Relaxed structures: R-3m RbSmS2(0001) on R-3m Sb2Te3(0001)

2 cells of RbSmS2(0001) on 2 of Sb2Te3(0001), with [11-20] along [1-210]; the film is strained by +3.5% and +3.5% in the plane and −2.0% along its normal. The learned potential PET-MAD placed the film on the substrate, for up to three pairs of terminations. DFT then relaxed up to 6 Å on each side of the interface, with the rest of the substrate held and the rest of the film rigid, and the same atoms of each slab alone.

The interface (6 Rb, 12 S, 12 Sb, 6 Sm and 18 Te atoms), relaxed in r2SCAN+rVV10:
54
Lattice="4.2821 0 0 0 7.4168 0 0 0 67.2" pbc="T T F"
Te 0.005 0 7.276
Te 2.146 3.709 7.276
Sb 2.145 1.239 8.967
Sb 0.004 4.948 8.967
Te 0.002 2.474 10.939
Te 2.143 6.183 10.939
Sb 0 0 12.906
Sb 2.141 3.708 12.906
Te 2.141 1.236 14.608
Te 0 4.944 14.608
Te 0 2.472 17.637
Te 2.141 6.181 17.637
Sb 0 0 19.338
Sb 2.141 3.708 19.338
Te 2.141 1.236 21.311
Te 0 4.944 21.311
Sb 0 2.472 23.285
Sb 2.141 6.181 23.285
Te 0 0 24.986
Te 2.141 3.708 24.986
Te 2.141 1.236 28.015
Te 0 4.944 28.015
Sb 0 2.472 29.717
Sb 2.141 6.181 29.717
Te 4.282 0.002 31.717
Te 2.14 3.705 31.721
Sb 4.281 4.929 33.635
Sb 2.14 1.221 33.715
Te 4.282 2.487 35.395
Te 2.139 6.162 35.368
Rb 4.271 7.412 38.353
S 4.268 2.416 40.426
S 2.128 6.188 40.381
Sm 2.127 1.234 41.845
Sm 4.269 4.891 41.769
S 2.128 3.709 43.261
S 4.268 7.371 43.276
Rb 4.268 2.45 45.523
Rb 2.127 6.159 45.523
S 2.127 1.213 47.804
S 4.268 4.921 47.804
Sm 2.128 3.687 49.262
Sm 4.269 7.396 49.262
S 4.269 2.45 50.721
S 2.128 6.159 50.721
Rb 2.127 1.214 53.001
Rb 4.268 4.923 53.001
S 4.267 0.001 55.262
S 2.126 3.662 55.266
Sm 2.124 6.126 56.616
Sm 4.265 2.477 56.689
S 4.269 4.944 57.998
S 2.126 1.185 58.052
Rb 4.267 7.351 60.015

The strained slab of R-3m RbSmS2(0001) alone (6 Rb, 12 S and 6 Sm atoms), relaxed in r2SCAN+rVV10:
24
Lattice="4.2821 0 0 0 7.4168 0 0 0 34.56" pbc="T T F"
Rb 4.266 0.033 6.45
S 4.266 2.436 8.427
S 2.125 6.202 8.364
Sm 4.266 4.902 9.793
Sm 2.124 1.253 9.874
S 2.124 3.727 11.267
S 4.266 7.38 11.281
Rb 4.266 2.463 13.54
Rb 2.124 6.172 13.54
S 2.124 1.226 15.822
S 4.265 4.934 15.822
Sm 2.125 3.7 17.28
Sm 4.266 7.409 17.28
S 4.266 2.463 18.738
S 2.125 6.171 18.738
Rb 2.124 1.227 21.018
Rb 4.266 4.936 21.018
S 4.264 0.014 23.279
S 2.123 3.675 23.283
Sm 2.121 6.139 24.634
Sm 4.262 2.49 24.706
S 4.266 4.957 26.016
S 2.123 1.198 26.069
Rb 4.264 7.364 28.033
